Cs3IBr2 (P-6m2)

Cs3IBr2 was derived from Cs3ClBr2 (P-6m2; itself a randomly generated crystal) by replacing Cl by I.

How was it computed?
We optimised the atoms and lattice with plane-wave PBE in GPAW, keeping the symmetry. We then ran G0W0@PBE (VASP) on the result. For comparison we relaxed it with the machine-learned potential PET-MAD-S 1.6 and r2SCAN (GPAW).

Computing times, on virtual CPUs of a shared server
Method | k-points | One run
PBE (GPAW) | 6×6×2 | 73 s on 2 CPUs
r2SCAN (GPAW) | 6×6×2 | 2.5 min on 4 CPUs
HSE03 (VASP) | 3×3×1 | not given
G0W0@PBE (VASP) | 3×3×1 | not given
PET-MAD-S 1.6 | n/a | under 1 s on 1 CPU
One run is the wall time to compute the 6-atom cell from scratch, at fixed geometry with those k-points, plus any analysis of its bands, orbitals and charges, which differs between methods.

The G0W0@PBE gap is rough, as its k-mesh is coarse. Spin-orbit coupling is left out of the properties listed below, though the crystal holds I. The formation energy's elemental references include the Br2 molecule and the I2 molecule.

What does the calculation predict?
Property | PBE | G0W0@PBE | PET-MAD-S 1.6 | r2SCAN
Band gap (eV) | 3.72 | 5.98 | n/a | 4.27
Formation energy (eV/atom) | −1.788 | n/a | −2.026 | n/a
Volume per atom (Å³) | 53.62 | n/a | 51.54 | 51.95
Bulk modulus (GPa) | 9 | n/a | 10 | n/a
Harmonic-mean electron mass (m_e) | 0.389 | n/a | n/a | 0.396
Harmonic-mean hole mass (m_e) | 2.63 | n/a | n/a | 2.56

In PBE the gap is direct; the valence edge is mainly I p; the conduction edge is mainly Cs s and Br s. Local-orbital LDA in the program SIESTA disagrees on the volume per atom, giving 45.57 Å³. PBEsol+D3(BJ) in the program VASP disagrees on the volume per atom, giving 46.21 Å³.

What is known of its stability?
At 0 K, PBE finds no imaginary vibration at the zone centre.

Where are the atoms?
The crystal is hexagonal (P-6m2). Its primitive cell in extended XYZ format, in Å:
6
Lattice="5.1694 0 0 -2.5847 4.4768 0 0 0 13.9026" pbc="T T T"
I 0 0 0
Br 0 2.985 9.209
Br 0 2.985 4.693
Cs 2.585 1.492 2.472
Cs 2.585 1.492 6.951
Cs 2.585 1.492 11.43